Relaxed point defects in TeO2F2 (P21/c)

Each is one defect in a periodic cell, named by the atoms that it adds and removes. Nearby atoms may have rearranged, and its site needn't be the most stable one. Unless it was free, the lattice is the bulk crystal's, which may come from another functional.

F in place of one Te atom (F25O24Te11, charge -3), loosely relaxed in r2SCAN+rVV10:
60
Lattice="0 9.5806 0 9.0225 0 4.1491 -0.9295 4.7903 -8.9856" pbc="T T T"
F 0.589 10.285 -8.058
F -0.356 5.579 -7.952
O -0.772 8.124 -7.751
O -0.669 12.691 -7.632
Te 3.577 7.195 -6.891
F 5.029 6.542 -5.973
F 4.995 11.259 -6.037
O 2.355 6.301 -5.765
O 3.62 8.744 -5.793
O 2.323 11.086 -5.821
O 3.548 13.485 -5.783
F 5.943 13.714 -5.716
F 0.922 4.185 -5.566
F -0.565 6.595 -5.6
F 0.969 8.865 -5.578
Te 2.36 4.783 -4.566
Te 2.377 9.592 -4.604
F 3.872 10.307 -3.762
F 3.896 5.426 -3.747
O 6.867 10.361 -3.655
O 7.26 5.614 -3.604
F 5.565 7.736 -3.484
O 2.502 8.051 -3.528
O 1.147 10.485 -3.533
F -0.153 3.316 -3.406
O 2.416 3.272 -3.437
O 1.196 5.736 -3.447
F -0.188 7.841 -3.301
F 5.512 12.625 -3.312
Te 7.043 7.201 -2.488
Te 7.076 11.949 -2.521
Te 1.068 2.417 -2.272
Te 1.245 7.277 -2.238
F 2.742 6.439 -1.467
F 2.631 1.761 -1.448
O 5.738 6.268 -1.438
O 5.707 11.103 -1.377
F 8.281 11.059 -1.366
O 7.003 3.883 -1.256
O 6.955 8.691 -1.332
O -0.027 6.285 -1.189
F 4.275 8.929 -1.174
O 1.311 3.999 -1.131
F 4.272 4.106 -1.127
O 1.339 8.72 -1.15
Te 5.746 4.786 -0.229
Te 5.716 9.616 -0.229
Te 0.051 4.82 0.003
F 7.132 5.542 0.748
F 7.131 10.223 0.785
O 4.459 0.892 0.92
O 4.464 5.682 0.864
O 5.698 8.054 0.874
O 5.74 3.282 0.959
F 3.04 7.869 1.112
F 3.044 3.055 1.156
Te 4.482 7.192 2.045
O 8.811 1.706 2.859
F 8.449 8.825 3.164
F 7.597 4.116 3.265

F in place of one Te atom (F25O24Te11, charge -5), loosely relaxed in r2SCAN+rVV10:
60
Lattice="0 9.5806 0 9.0225 0 4.1491 -0.9295 4.7903 -8.9856" pbc="T T T"
F 0.542 10.344 -8.06
O -0.798 8.109 -7.77
F 1.502 6.275 -7.586
O -0.693 12.784 -7.642
Te 3.182 7.098 -7.088
F 4.756 6.524 -6.217
F 4.962 11.265 -6
O 3.479 8.657 -5.861
O 2.306 11.102 -5.799
O 3.502 13.512 -5.796
F 5.887 13.708 -5.797
F 0.905 4.184 -5.482
O 2.406 6.39 -5.462
F 0.867 8.872 -5.527
Te 2.363 9.545 -4.641
Te 2.368 4.785 -4.51
F 3.88 10.243 -3.814
O 6.874 5.625 -3.668
O 6.873 10.398 -3.693
F 3.916 5.33 -3.645
O 2.464 8.072 -3.454
O 1.185 10.461 -3.509
O 2.412 3.235 -3.437
F 5.47 7.952 -3.389
F 5.477 12.581 -3.361
F -0.175 3.201 -3.32
O 1.204 5.673 -3.331
F -0.21 7.774 -3.299
Te 6.941 7.039 -2.615
Te 7.067 11.985 -2.556
Te 1.134 2.372 -2.224
Te 1.218 7.255 -2.204
F 2.76 1.77 -1.474
F 8.399 6.512 -1.539
F 2.729 6.473 -1.398
O 6.999 8.586 -1.377
O 5.749 11.049 -1.444
F 8.316 11.095 -1.434
O 6.936 3.86 -1.254
O 5.694 6.319 -1.269
F 4.21 4.167 -1.241
O -0.048 6.257 -1.165
F 4.312 8.84 -1.225
O -0.028 1.625 -1.131
O 1.324 4.001 -1.142
O 1.277 8.703 -1.114
Te 5.785 9.536 -0.314
Te 5.655 4.756 -0.227
Te 0.042 4.771 0.018
F 7.205 10.168 0.695
O 4.495 0.795 0.757
F 7.067 5.378 0.826
O 5.523 3.211 0.855
O 4.425 5.706 0.897
O 5.712 8.037 0.9
F 3.058 3.614 1.025
F 3.02 7.891 1.122
Te 4.466 7.202 2.047
F 8.407 8.797 3.129
F 7.599 4.073 3.245

F in place of one Te atom (F25O24Te11, charge +2, atomic moments summing to 0.9 μB), loosely relaxed in r2SCAN+rVV10:
60
Lattice="0 9.5806 0 9.0225 0 4.1491 -0.9295 4.7903 -8.9856" pbc="T T T"
F 0.426 10.181 -8.044
F -0.705 4.495 -7.668
O -0.606 12.68 -7.59
Te 3.47 7.225 -6.888
O 3.516 8.91 -5.975
O 2.185 11.315 -5.983
F 4.932 11.277 -6.009
F 4.869 6.612 -5.853
O 2.22 6.332 -5.786
O 3.639 13.549 -5.71
F 0.888 8.947 -5.581
F 0.895 4.148 -5.495
Te 2.321 9.861 -4.855
Te 7.978 9.491 -4.786
Te 2.353 4.82 -4.602
O 2.604 8.074 -3.922
F 3.749 10.446 -3.837
F 3.748 5.569 -3.657
O 8.142 7.901 -3.717
O 6.858 10.373 -3.551
O 1.093 10.475 -3.563
O 1.131 5.772 -3.453
F 5.618 12.701 -3.469
F -0.272 3.253 -3.36
O 2.405 3.309 -3.414
F 5.474 8.179 -3.253
O 6.154 5.732 -2.887
F 0.033 8.02 -2.944
O 2.654 8.237 -2.609
Te 1.07 2.43 -2.378
Te 6.935 7.409 -2.406
Te 6.936 11.936 -2.423
Te 1.174 6.939 -1.982
O 5.513 6.186 -1.551
F 8.286 6.526 -1.526
F 2.362 1.592 -1.353
O 5.59 11.105 -1.371
F 8.287 11.141 -1.427
O 1.097 3.91 -1.159
O 6.965 3.866 -1.248
F 2.59 6.07 -1.191
O 7.078 8.769 -1.158
F 4.253 4.001 -1.098
F 4.399 8.821 -1.031
F 1.338 8.257 -0.736
Te 5.677 4.704 -0.152
Te 5.738 9.701 -0.112
F 7.1 5.559 0.658
O 4.464 5.84 0.769
F 7.143 10.455 0.793
O 4.417 0.906 0.966
O 5.739 3.245 1.011
O 5.898 8.182 1.031
F 2.989 3.072 1.095
F 3.147 8.081 1.07
Te 4.538 7.327 2.007
O 8.564 1.74 2.779
O 8.754 6.213 3.057
F 8.664 9.954 3.07
F 7.408 4.054 3.351

F in place of one Te atom (F25O24Te11, charge +4, atomic moments summing to 0.9 μB), loosely relaxed in r2SCAN+rVV10:
60
Lattice="0 9.5806 0 9.0225 0 4.1491 -0.9295 4.7903 -8.9856" pbc="T T T"
F 0.48 10.296 -8.14
F 1.239 5.847 -7.036
F 4.947 11.147 -6.105
O 2.102 6.231 -5.968
F 4.988 6.429 -5.972
O 2.279 11.007 -5.98
O 3.592 13.426 -5.785
F 0.852 3.835 -5.547
O 3.609 8.486 -5.492
F 0.951 8.774 -5.439
F 7.223 13.35 -4.937
Te 2.284 4.572 -4.675
Te 2.362 9.676 -4.67
F 3.555 5.715 -3.986
O 8.024 12.97 -3.882
F 3.797 10.397 -3.771
O 0.944 5.567 -3.717
O 8.173 8.016 -3.718
O 6.814 10.451 -3.744
O 1.085 10.544 -3.583
O 2.489 3.264 -3.374
F 5.449 8.227 -3.366
F 5.361 12.618 -3.439
F -0.275 7.823 -3.264
O 2.463 8.217 -3.198
F -0.303 3.011 -3.097
O 6.106 5.736 -3.066
Te 6.878 7.42 -2.531
Te 6.79 11.907 -2.531
Te 1.07 6.909 -2.419
Te 1.219 2.353 -2.287
O 1.794 8.625 -1.891
F 8.385 11.344 -1.809
O 5.458 6.136 -1.729
F 8.177 6.464 -1.651
F 2.532 6.138 -1.601
F 2.656 1.63 -1.405
O 6.98 3.844 -1.389
O 5.617 11.064 -1.363
O 7.033 8.745 -1.241
O -0.049 1.321 -1.078
O 1.235 3.862 -1.13
F 4.285 3.879 -1.107
F 4.343 8.83 -1.055
Te 5.705 4.72 -0.283
Te 5.726 9.621 -0.132
F 0.722 0.897 0.007
F 7.108 5.627 0.486
O 4.436 5.756 0.652
F 7.174 10.362 0.725
O 4.455 0.983 0.91
O 5.827 8.115 1.01
O 5.905 3.395 1.053
F 3.064 7.916 1.082
F 3.179 3.297 1.217
Te 4.613 2.487 2.042
Te 4.498 7.153 1.951
O 8.862 6.282 2.963
F 7.556 4.029 3.242
Te 8.997 4.758 4.123

F in place of one Te atom (F25O24Te11, charge -2, atomic moments summing to 0.8 μB), loosely relaxed in r2SCAN+rVV10:
60
Lattice="0 9.5806 0 9.0225 0 4.1491 -0.9295 4.7903 -8.9856" pbc="T T T"
Te -0.914 9.613 -8.963
F 0.582 10.276 -8.09
F -0.337 5.591 -7.918
O -0.78 8.122 -7.756
O -0.76 12.684 -7.734
Te 3.574 7.201 -6.912
F 5.019 6.541 -5.987
F 5.015 11.279 -6.02
O 2.344 6.314 -5.781
O 3.624 8.739 -5.795
O 2.335 11.092 -5.791
O 3.574 13.491 -5.776
F 6.041 13.825 -5.657
F -0.564 6.611 -5.581
F 0.952 8.889 -5.558
F 0.929 4.156 -5.535
Te 2.382 4.808 -4.596
Te 2.388 9.579 -4.614
F 3.894 5.446 -3.745
F 3.85 10.298 -3.731
O 6.811 10.349 -3.669
O 7.27 5.626 -3.584
F 5.568 7.729 -3.477
O 2.493 8.045 -3.53
O 1.142 10.483 -3.507
F -0.182 3.246 -3.354
O 2.451 3.284 -3.448
O 1.198 5.71 -3.446
F -0.194 7.845 -3.259
F 5.444 12.622 -3.332
Te 7.019 11.962 -2.554
Te 7.04 7.207 -2.468
Te 1.154 2.425 -2.338
Te 1.253 7.249 -2.243
F 2.735 6.412 -1.459
F 2.601 1.718 -1.416
O 5.733 6.279 -1.422
O 5.688 11.102 -1.388
F 8.284 11.109 -1.436
O 6.983 3.88 -1.283
O 6.958 8.708 -1.332
O -0.032 6.266 -1.196
O 1.397 8.709 -1.153
F 4.273 8.906 -1.166
O 1.243 3.909 -1.125
F 4.259 4.118 -1.123
Te 5.742 4.786 -0.234
Te 5.709 9.617 -0.232
F 7.147 5.51 0.741
F 7.129 10.255 0.757
O 4.445 0.893 0.91
O 5.742 3.279 0.945
O 4.475 5.681 0.881
O 5.715 8.07 0.895
F 3.045 7.86 1.138
F 3.037 3.071 1.154
Te 4.498 7.189 2.053
O 8.805 1.646 2.844
F 8.583 8.982 3.172
F 7.616 4.041 3.253

F in place of one Te atom (F25O24Te11, charge -4, atomic moments summing to 0.8 μB), loosely relaxed in r2SCAN+rVV10:
60
Lattice="0 9.5806 0 9.0225 0 4.1491 -0.9295 4.7903 -8.9856" pbc="T T T"
F 0.502 10.392 -8.038
O -0.804 8.089 -7.768
F 1.475 6.252 -7.588
Te 3.163 7.081 -7.084
Te 3.537 12.008 -6.924
F 4.742 6.492 -6.238
F 4.975 11.276 -6.009
O 3.47 8.64 -5.863
O 2.32 11.101 -5.788
O 3.51 13.52 -5.784
F 5.874 13.798 -5.767
F -0.557 6.467 -5.664
F 0.913 4.16 -5.475
F 0.865 8.886 -5.527
O 2.397 6.389 -5.444
Te 2.368 9.54 -4.632
Te 2.368 4.779 -4.494
F 3.9 10.218 -3.814
O 6.907 10.481 -3.696
F 3.918 5.336 -3.635
O 7.069 5.497 -3.648
F 5.55 7.7 -3.492
O 1.18 10.455 -3.507
O 8.14 13.113 -3.488
O 2.415 3.23 -3.417
O 2.47 8.076 -3.435
F 5.417 12.612 -3.368
F -0.173 3.189 -3.294
O 1.2 5.66 -3.315
F -0.208 7.763 -3.315
Te 7.021 6.995 -2.568
Te 6.982 12.034 -2.544
Te 1.142 2.35 -2.217
Te 1.214 7.252 -2.209
F 8.379 11.242 -1.57
F 2.759 1.742 -1.469
F 2.716 6.481 -1.381
O 6.993 8.585 -1.418
O 5.754 11.042 -1.447
O 5.743 6.287 -1.295
F 4.348 8.812 -1.278
O 6.913 3.86 -1.233
F 4.209 4.177 -1.243
O -0.057 6.256 -1.157
O -0.013 1.608 -1.11
O 1.324 3.986 -1.119
O 1.223 8.684 -1.094
Te 5.776 9.521 -0.313
Te 5.631 4.748 -0.193
Te 0.044 4.773 0.013
F 7.232 10.18 0.628
O 4.472 0.786 0.724
F 7.06 5.368 0.83
O 5.509 3.2 0.865
O 4.408 5.735 0.88
O 5.723 8.031 0.898
F 3.051 3.601 1.024
F 3.013 7.906 1.14
F 8.376 8.817 3.104
F 7.576 4.078 3.291

O in place of one Te atom (F24O25Te11, charge +2), loosely relaxed in r2SCAN+rVV10:
60
Lattice="0 9.5806 0 9.0225 0 4.1491 -0.9295 4.7903 -8.9856" pbc="T T T"
O -0.756 4.754 -8.054
F 0.579 10.254 -8.067
O -0.771 13.017 -7.831
F 0.607 5.536 -7.292
F 5.007 6.457 -6.051
F 5.086 11.23 -6.092
O 2.34 6.248 -5.767
O 2.384 11.066 -5.816
O 3.76 13.435 -5.798
O 3.634 8.624 -5.695
F 1.032 3.847 -5.511
F 0.949 8.818 -5.483
Te 2.469 4.667 -4.709
Te 2.398 9.585 -4.637
O 6.905 10.58 -3.798
F 3.795 5.485 -3.709
F 3.85 10.229 -3.699
O 1.104 5.501 -3.606
F 5.589 7.558 -3.628
O 8.195 8.042 -3.648
O 7.086 5.361 -3.497
O 1.128 10.481 -3.546
F 5.545 12.746 -3.518
O 2.547 3.249 -3.435
F -0.244 3.117 -3.25
O 2.425 8.13 -3.291
F -0.21 7.88 -3.162
Te 1.227 6.946 -2.491
Te 6.976 7.196 -2.47
Te 6.84 11.947 -2.482
Te 1.227 2.408 -2.383
F 8.368 11.256 -1.714
O 5.694 6.243 -1.454
O 6.822 8.79 -1.503
O 5.524 11.087 -1.476
F 2.605 1.632 -1.42
F 2.648 6.53 -1.391
F 8.347 6.638 -1.385
O 7.012 3.84 -1.314
O -0.05 9.716 -1.298
F 4.302 4.055 -1.2
F 4.163 8.863 -1.177
O -0.009 1.471 -1.106
O 1.256 3.882 -1.149
O 0.05 6.382 -1.148
Te 5.6 9.582 -0.271
Te 5.715 4.754 -0.237
Te 0.061 4.775 0.015
F 7.088 10.353 0.505
F 7.156 5.454 0.679
O 4.442 5.646 0.839
O 5.77 8.049 0.847
O 4.383 0.868 0.879
O 5.739 3.254 0.93
F 3.034 3.108 1.185
F 3.089 7.864 1.152
Te 4.555 7.137 2.008
Te 4.486 2.374 2.052
F 7.575 9.354 2.758
F 7.621 4.151 3.237

O in place of one Te atom (F24O25Te11, charge -2, atomic moments summing to 1.7 μB), loosely relaxed in r2SCAN+rVV10:
60
Lattice="0 9.5806 0 9.0225 0 4.1491 -0.9295 4.7903 -8.9856" pbc="T T T"
F 0.675 10.325 -8.046
O -0.639 8.134 -7.699
O -0.714 12.78 -7.666
F 5.001 6.565 -6.048
F 4.939 11.229 -6.016
O 2.306 6.326 -5.798
O 3.623 8.739 -5.827
O 2.319 11.117 -5.803
O 3.564 13.533 -5.752
F 0.987 8.925 -5.56
F 0.865 4.185 -5.467
F -0.453 6.738 -5.378
O 6.851 14.026 -5.096
Te 2.334 4.847 -4.557
O 5.943 5.022 -4.59
Te 2.433 9.606 -4.622
F 3.942 10.281 -3.786
F 3.798 5.571 -3.689
O 6.95 10.363 -3.62
F 5.796 7.61 -3.522
O 2.52 8.079 -3.515
O 1.248 10.497 -3.494
O 2.441 3.322 -3.441
O 1.187 5.769 -3.376
F -0.138 7.981 -3.273
F 5.516 12.54 -3.327
F 7.761 5.71 -3.244
F -0.174 3.092 -3.112
Te 7.106 11.974 -2.494
Te 7.215 7.229 -2.381
Te 1.3 2.36 -2.215
Te 1.253 7.359 -2.217
F 2.933 1.81 -1.51
O 5.859 6.32 -1.401
F 2.734 6.603 -1.363
O 5.749 11.132 -1.367
F 8.355 11.142 -1.36
O 7.017 3.914 -1.258
O 7.008 8.768 -1.314
F 4.302 4.216 -1.19
F 4.318 8.941 -1.242
O 0.321 1.3 -1.078
O 1.371 3.914 -1.063
O 0.041 6.314 -1.132
O 1.297 8.836 -1.086
Te 5.763 4.821 -0.221
Te 5.712 9.641 -0.238
Te 0.136 4.833 0.052
F 7.151 5.498 0.814
O 5.653 8.064 0.834
F 7.099 10.282 0.805
O 4.414 0.894 0.885
O 5.696 3.283 0.909
O 4.463 5.723 0.854
F 3.004 3.083 1.109
F 3.011 7.925 1.159
Te 4.457 2.418 2.038
Te 4.467 7.227 2.054
F 7.263 8.385 2.637
F 7.739 4.026 3.307

O in place of one Te atom (F24O25Te11, charge -4), loosely relaxed in r2SCAN+rVV10:
60
Lattice="0 9.5806 0 9.0225 0 4.1491 -0.9295 4.7903 -8.9856" pbc="T T T"
F 0.602 10.397 -8.121
O -0.655 8.236 -7.753
O -0.766 12.757 -7.646
F -0.315 5.877 -7.415
F 5.035 6.562 -5.971
F 5.038 11.321 -5.992
O 2.346 6.282 -5.807
O 3.597 8.719 -5.85
O 2.358 11.09 -5.797
O 3.554 13.496 -5.741
F 0.966 8.898 -5.578
F 0.884 4.162 -5.534
O 6.988 4.529 -4.585
Te 2.314 4.811 -4.555
Te 2.405 9.571 -4.615
O 6.32 5.233 -3.807
F 3.919 10.262 -3.786
F 3.834 5.471 -3.732
O 6.858 10.398 -3.715
F 5.699 7.779 -3.55
O 2.52 8.033 -3.556
O 1.157 5.786 -3.452
O 1.204 10.474 -3.504
O 2.392 3.283 -3.448
F -0.185 3.186 -3.336
F 5.422 12.517 -3.33
F -0.173 7.951 -3.191
Te 7.244 6.999 -2.658
Te 7.017 11.911 -2.525
Te 1.126 2.388 -2.228
Te 1.28 7.339 -2.18
F 2.743 1.795 -1.474
F 2.757 6.377 -1.49
O 6.927 8.656 -1.469
F 8.332 11.07 -1.472
O 5.777 6.229 -1.44
O 5.699 11.072 -1.39
O 6.974 3.846 -1.289
O 1.322 4.032 -1.183
O -0.046 6.321 -1.192
F 8.354 6.734 -1.157
O -0.048 1.642 -1.137
F 4.251 4.086 -1.105
O 1.42 8.716 -1.078
F 4.247 8.891 -1.15
Te 5.78 9.52 -0.313
Te 5.74 4.795 -0.243
Te 0.072 4.847 -0.022
F 7.183 10.241 0.656
F 7.141 5.442 0.795
O 4.544 0.835 0.9
O 5.735 3.267 0.925
O 4.483 5.691 0.904
O 5.752 8.032 0.899
F 3.049 2.997 1.105
F 3.066 7.896 1.146
Te 4.516 2.359 2.043
Te 4.513 7.211 2.07
F 7.175 9.156 2.891
F 7.642 4.098 3.231

O in place of one Te atom (F24O25Te11, charge +3, atomic moments summing to 0.9 μB), loosely relaxed in r2SCAN+rVV10:
60
Lattice="0 9.5806 0 9.0225 0 4.1491 -0.9295 4.7903 -8.9856" pbc="T T T"
O -0.767 4.757 -8.112
F 0.607 10.229 -8.081
O -0.761 13.023 -7.896
F 0.586 5.469 -7.404
F 5.095 11.221 -6.085
F 4.986 6.455 -6.044
O 2.32 6.259 -5.814
O 2.397 11.08 -5.794
O 3.799 13.439 -5.808
O 3.637 8.629 -5.69
F 1.076 3.852 -5.473
F 0.934 8.855 -5.436
Te 2.528 4.713 -4.743
Te 2.416 9.591 -4.63
O 6.918 10.58 -3.785
F 3.841 5.539 -3.742
O 8.209 8.009 -3.694
F 3.834 10.253 -3.656
O 1.162 5.484 -3.596
F 5.613 7.591 -3.615
O 7.107 5.361 -3.486
O 1.135 10.522 -3.506
F 5.568 12.747 -3.501
O 2.667 3.278 -3.43
O 2.436 8.148 -3.277
F -0.233 3.111 -3.215
F -0.182 7.876 -3.123
Te 1.267 6.933 -2.479
Te 6.998 7.214 -2.459
Te 6.868 11.95 -2.47
Te 1.317 2.492 -2.441
F 8.411 11.271 -1.727
O 5.721 6.244 -1.463
O 6.874 8.8 -1.481
O 5.564 11.09 -1.45
F 2.685 6.523 -1.379
F 8.4 6.635 -1.426
O 7.055 3.842 -1.304
F 2.323 1.519 -1.244
O 1.274 3.872 -1.158
F 4.34 4.051 -1.202
O 0.074 6.359 -1.153
F 4.194 8.867 -1.191
Te 5.618 9.574 -0.26
Te 5.748 4.763 -0.236
Te 0.064 4.782 0.027
F 7.1 10.318 0.567
F 7.188 5.469 0.674
O 4.459 5.637 0.839
O 5.783 8.035 0.841
O 4.395 0.88 0.871
O 5.771 3.264 0.938
F 3.041 3.129 1.17
F 3.101 7.864 1.167
Te 4.491 2.396 2.032
Te 4.571 7.127 2.003
O 8.615 9.785 2.627
O 8.542 1.443 2.842
F 7.366 9.156 3.065
F 7.647 4.147 3.223

O in place of one Te atom (F24O25Te11, charge +1, atomic moments summing to 2.6 μB), loosely relaxed in r2SCAN+rVV10:
60
Lattice="0 9.5806 0 9.0225 0 4.1491 -0.9295 4.7903 -8.9856" pbc="T T T"
F 0.501 10.221 -8.077
F 5.074 6.483 -6.023
F 5.066 11.27 -6.02
O 3.688 8.725 -5.775
O 2.344 11.094 -5.785
O 3.68 13.488 -5.781
O 2.387 6.348 -5.74
F 0.987 4.112 -5.572
F 0.971 8.875 -5.549
Te 2.44 4.798 -4.652
Te 2.418 9.574 -4.633
O 7.96 12.969 -3.799
F 3.897 5.448 -3.72
O 8.143 8.004 -3.669
F 3.855 10.312 -3.729
O 6.835 10.465 -3.723
O 8.091 4.757 -3.57
O 6.864 5.405 -3.601
O 2.492 3.275 -3.502
O 1.188 5.629 -3.499
F 5.488 7.674 -3.519
O 2.519 8.093 -3.456
O 1.137 10.447 -3.504
F 5.359 12.622 -3.437
F -0.245 3.114 -3.279
F -0.257 7.793 -3.324
Te 6.93 7.2 -2.47
Te 6.785 11.916 -2.505
Te 1.238 2.417 -2.412
Te 1.222 7.126 -2.344
F 8.406 6.446 -1.658
F 8.335 11.31 -1.695
F 2.656 1.671 -1.49
O 6.924 3.861 -1.379
O 5.691 6.292 -1.375
F 2.692 6.369 -1.411
O 6.93 8.732 -1.388
O 5.557 11.042 -1.397
O -0.083 6.229 -1.182
O 0.015 1.485 -1.096
O 1.229 3.817 -1.129
F 4.265 4.101 -1.146
F 4.24 8.831 -1.122
O 0.083 9.709 -1.134
Te 5.712 4.764 -0.211
Te 5.67 9.557 -0.202
F 7.148 10.319 0.603
F 7.196 5.435 0.658
F 1.987 0.817 0.86
O 4.448 0.867 0.94
O 5.788 3.237 0.913
O 4.478 5.656 0.907
O 5.789 8.047 0.934
F 3.083 7.847 1.146
F 3.102 3.095 1.153
Te 4.544 2.41 2.083
Te 4.53 7.165 2.072
F 7.717 9.205 2.877
F 7.551 3.998 3.269
Te 9.008 4.744 4.132

O in place of one Te atom (F24O25Te11, charge -1, atomic moments summing to 0.8 μB), loosely relaxed in r2SCAN+rVV10:
60
Lattice="0 9.5806 0 9.0225 0 4.1491 -0.9295 4.7903 -8.9856" pbc="T T T"
F 0.6 10.408 -8.058
O -0.636 8.183 -7.668
Te 3.551 12.007 -6.916
F 5.028 6.536 -6.046
F 4.974 11.233 -6.021
O 2.329 6.323 -5.785
O 3.654 8.735 -5.808
O 2.334 11.109 -5.793
O 3.591 13.521 -5.739
F 0.999 8.93 -5.56
F 0.883 4.183 -5.486
F -0.433 6.785 -5.34
O 6.97 14.05 -4.995
Te 2.348 4.834 -4.558
Te 2.442 9.597 -4.61
O 6.042 5.005 -4.541
F 3.944 10.277 -3.767
O 7.994 12.859 -3.768
F 3.833 5.536 -3.697
O 6.881 10.384 -3.667
F 5.827 7.568 -3.514
O 2.528 8.068 -3.505
O 1.235 10.484 -3.494
O 2.431 3.309 -3.441
O 1.198 5.756 -3.386
F 5.368 12.577 -3.376
F 7.826 5.746 -3.204
F -0.147 7.985 -3.24
F -0.188 3.078 -3.122
Te 6.933 11.961 -2.547
Te 7.239 7.257 -2.346
Te 1.282 2.35 -2.22
Te 1.263 7.33 -2.226
F 8.394 11.299 -1.597
F 2.901 1.79 -1.498
O 6.959 3.901 -1.35
O 5.889 6.336 -1.367
F 2.732 6.576 -1.357
O 5.691 11.119 -1.367
O 7.003 8.819 -1.321
F 4.296 4.226 -1.184
O 0.021 6.274 -1.179
F 4.319 8.889 -1.189
O 0.29 1.309 -1.067
O 1.36 3.893 -1.053
O 1.298 8.8 -1.074
Te 5.761 4.814 -0.221
Te 5.703 9.627 -0.208
Te 0.113 4.824 0.032
F 7.192 5.433 0.781
F 7.122 10.314 0.764
O 4.419 0.896 0.899
O 5.715 3.272 0.901
O 4.48 5.729 0.857
O 5.726 8.09 0.921
F 3.028 3.096 1.128
F 3.033 7.925 1.163
Te 4.476 2.421 2.055
F 7.415 8.31 2.826
F 7.716 3.996 3.316

O in place of one Te atom (F24O25Te11, charge -3, atomic moments summing to 0.8 μB), loosely relaxed in r2SCAN+rVV10:
60
Lattice="0 9.5806 0 9.0225 0 4.1491 -0.9295 4.7903 -8.9856" pbc="T T T"
F 0.643 10.335 -8.002
O -0.655 8.154 -7.682
O -0.715 12.796 -7.653
Te 3.528 7.216 -6.911
Te 3.522 12 -6.92
F 5.004 6.556 -6.028
F 4.942 11.223 -6.017
O 2.329 6.308 -5.774
O 3.616 8.76 -5.817
O 2.319 11.103 -5.775
O 3.575 13.51 -5.75
F 0.905 4.187 -5.5
F 0.993 8.912 -5.529
F -0.467 6.763 -5.355
O 6.934 13.899 -5.254
O 6.144 5.004 -4.684
Te 2.424 9.603 -4.564
Te 2.354 4.813 -4.525
F 3.939 10.321 -3.763
F 3.887 5.489 -3.732
O 6.938 10.381 -3.609
F 5.787 7.584 -3.524
O 2.605 8.054 -3.519
O 1.216 10.487 -3.455
O 2.431 3.291 -3.41
O 1.227 5.772 -3.385
F 5.524 12.589 -3.323
F -0.146 3.226 -3.248
F 7.776 5.701 -3.209
F -0.025 7.94 -3.236
Te 7.103 11.981 -2.49
Te 7.209 7.229 -2.378
Te 1.173 2.392 -2.179
Te 1.367 7.332 -2.147
F 2.792 1.806 -1.433
O 5.856 6.298 -1.406
F 2.846 6.392 -1.443
F 8.347 11.134 -1.359
O 5.729 11.151 -1.374
O 6.972 8.77 -1.317
F 4.293 8.986 -1.284
O 7.029 3.907 -1.23
F 4.319 4.169 -1.166
O 0.023 1.606 -1.086
O 1.374 4 -1.08
O 0.044 6.315 -1.125
O 1.463 8.723 -1.058
Te 5.767 4.812 -0.205
Te 5.676 9.654 -0.248
Te 0.124 4.847 0.046
F 7.144 5.519 0.823
O 5.565 8.042 0.765
F 7.074 10.308 0.771
O 4.404 0.907 0.897
O 5.705 3.282 0.937
O 4.46 5.701 0.868
F 3.007 3.089 1.136
F 2.977 7.884 1.184
F 7.145 8.43 2.443
F 7.682 4.096 3.321

O in place of one Te atom (F24O25Te11, charge -5, atomic moments summing to 0.9 μB), loosely relaxed in r2SCAN+rVV10:
60
Lattice="0 9.5806 0 9.0225 0 4.1491 -0.9295 4.7903 -8.9856" pbc="T T T"
F 0.63 10.467 -8.152
O -0.577 8.315 -7.723
F -0.145 5.886 -7.608
O -0.751 12.785 -7.604
Te 3.544 11.985 -6.898
F 5.038 6.507 -5.992
F 4.975 11.269 -5.955
O 2.37 6.286 -5.772
O 3.61 8.704 -5.805
O 2.33 11.112 -5.731
O 3.555 13.491 -5.722
F 0.979 8.912 -5.555
F 0.899 4.173 -5.516
F -0.483 6.699 -5.311
O 7.034 14.046 -4.925
Te 2.415 9.574 -4.585
Te 2.332 4.811 -4.536
O 6.327 5.202 -4.273
F 3.861 5.454 -3.707
F 3.911 10.282 -3.741
O 6.868 10.444 -3.694
F 5.749 7.834 -3.618
O 2.537 8.031 -3.534
O 1.205 10.469 -3.471
F -0.173 3.223 -3.368
O 2.4 3.279 -3.428
O 1.192 5.775 -3.415
F 5.453 12.591 -3.336
F -0.128 7.951 -3.206
Te 7.366 6.949 -2.676
Te 7.03 11.955 -2.491
Te 1.102 2.411 -2.228
Te 1.298 7.339 -2.164
F 2.77 6.384 -1.466
F 2.682 1.788 -1.427
O 5.602 6.224 -1.35
O 6.978 8.652 -1.358
O 5.696 11.098 -1.387
F 8.323 11.098 -1.412
O 6.933 3.881 -1.266
O 1.305 4.041 -1.188
O -0.031 6.339 -1.182
F 4.239 8.935 -1.161
O 1.435 8.728 -1.078
F 4.187 3.982 -1.026
Te 5.782 9.53 -0.31
Te 5.66 4.819 -0.224
Te 0.08 4.873 0.011
F 7.123 10.302 0.728
F 7.08 5.452 0.822
O 4.513 0.847 0.895
O 5.667 8.015 0.888
O 5.733 3.279 0.957
O 4.398 5.638 1.008
F 3.035 3.013 1.158
F 3.016 7.907 1.199
Te 4.518 2.359 2.053
F 7.122 8.732 2.703
O 8.892 1.667 2.946
F 7.659 4.15 3.224
